Relaxed crystal structures

CuCo5Te8 (F-43m), relaxed in r2SCAN:
{"group": "F-43m", "cell": {"a": 10.702}, "sites": [["Cu", "4a", 0, 0, 0], ["Co", "4c", 0.25, 0.25, 0.25], ["Co", "16e", 0.6255, 0.6255, 0.6255], ["Te", "16e", 0.386, 0.386, 0.386], ["Te", "16e", 0.8625, 0.8625, 0.8625]]}

CoTeSe (Pca21), relaxed in r2SCAN:
{"group": "Pca2_1", "cell": {"a": 6.135, "b": 6.129, "c": 6.154}, "sites": [["Co", "4a", 0.993, 0.7618, 0.004], ["Se", "4a", 0.3751, 0.1224, 0.3787], ["Te", "4a", 0.6235, 0.3703, 0.6269]]}

CoTeS (Pca21), relaxed in r2SCAN:
{"group": "Pca2_1", "cell": {"a": 5.965, "b": 5.965, "c": 6.001}, "sites": [["Co", "4a", 0.9852, 0.7743, 0.008], ["S", "4a", 0.3792, 0.1238, 0.3854], ["Te", "4a", 0.6201, 0.3637, 0.6259]]}

CoTeSe (P21/c), relaxed in r2SCAN:
{"group": "P2_1/c", "cell": {"a": 6.354, "b": 6.137, "c": 6.378, "beta": 106.64}, "sites": [["Co", "4e", 0.238, 0.9913, 0.2451], ["Te", "4e", 0.3519, 0.3712, 0.1458], ["Se", "4e", 0.14, 0.6296, 0.3582]]}

Co2SbTe2Se (P21/c), relaxed in r2SCAN:
{"group": "P2_1/c", "cell": {"a": 12.868, "b": 6.165, "c": 6.441, "beta": 106.71}, "sites": [["Co", "4e", 0.1144, 0.9928, 0.2427], ["Co", "4e", 0.3706, -0.002, 0.7487], ["Se", "4e", 0.068, 0.6298, 0.3559], ["Sb", "4e", 0.1696, 0.367, 0.1369], ["Te", "4e", 0.3098, 0.6367, 0.8574], ["Te", "4e", 0.4279, 0.362, 0.6395]]}

Co3SbTe3Se2 (P21), relaxed in r2SCAN:
{"group": "P2_1", "cell": {"a": 9.226, "b": 6.145, "c": 6.421, "beta": 92.89}, "sites": [["Co", "2a", 0.1559, 0.992, 0.083], ["Co", "2a", 0.155, 0.5114, 0.583], ["Co", "2a", 0.4979, 0.0035, 0.7501], ["Se", "2a", 0.0921, 0.631, 0.9395], ["Se", "2a", 0.0918, 0.8706, 0.4353], ["Sb", "2a", 0.2314, 0.3713, 0.2232], ["Te", "2a", 0.2295, 0.1346, 0.7238], ["Te", "2a", 0.4223, 0.639, 0.6011], ["Te", "2a", 0.421, 0.8646, 0.1018]]}

CoTeSe (Pbca), relaxed in r2SCAN:
{"group": "Pbca", "cell": {"a": 6.145, "b": 6.228, "c": 12.328}, "sites": [["Co", "8c", 0.0089, 0.173, 0.3666], ["Te", "8c", 0.6304, 0.3036, 0.4309], ["Se", "8c", 0.376, 0.0488, 0.3149]]}
